Relaxed structures: Hf3P2S3

A uniaxial stress strained Hf3P2S3 along [11-20]. Positive strain is tensile. Indices refer to the conventional cell of the ordered crystal (P-62m). The atoms and the rest of the lattice relaxed, so that the only stress is the imposed one.

Hf3P2S3 (P-62m), +1.2% uniaxial strain along [11-20], relaxed in PBEsol (VASP):
{"group": "Amm2", "cell": {"a": 3.492, "b": 12.105, "c": 7.107}, "sites": [["Hf", "2b", 0.5, 0, 0.4001], ["Hf", "4e", 0.5, 0.2007, 0.8004], ["P", "4d", 0, 0.1667, 0.5008], ["S", "2b", 0.5, 0, 0.7499], ["S", "4e", 0.5, 0.124, 0.1238]]}

Hf3P2S3 (P-62m), +2.4% uniaxial strain along [11-20], relaxed in PBEsol (VASP):
{"group": "Amm2", "cell": {"a": 3.485, "b": 12.05, "c": 7.191}, "sites": [["Hf", "2b", 0.5, 0, 0.3994], ["Hf", "4e", 0.5, 0.201, 0.8014], ["P", "4d", 0, 0.1668, 0.5013], ["S", "2b", 0.5, 0, 0.7475], ["S", "4e", 0.5, 0.1242, 0.1238]]}

Hf3P2S3 (P-62m), +3.6% uniaxial strain along [11-20], relaxed in PBEsol (VASP):
{"group": "Amm2", "cell": {"a": 3.479, "b": 11.996, "c": 7.276}, "sites": [["Hf", "2b", 0.5, 0, 0.3987], ["Hf", "4e", 0.5, 0.2012, 0.8022], ["P", "4d", 0, 0.1669, 0.5018], ["S", "2b", 0.5, 0, 0.7453], ["S", "4e", 0.5, 0.1244, 0.124]]}

Hf3P2S3 (P-62m), +3.6% uniaxial strain along [11-20], other dimensions held, relaxed in PBEsol (VASP):
{"group": "Amm2", "cell": {"a": 3.499, "b": 12.164, "c": 7.276}, "sites": [["Hf", "2b", 0.5, 0, 0.3987], ["Hf", "4e", 0.5, 0.2006, 0.8018], ["P", "4d", 0, 0.1668, 0.5011], ["S", "2b", 0.5, 0, 0.7449], ["S", "4e", 0.5, 0.1255, 0.1253]]}
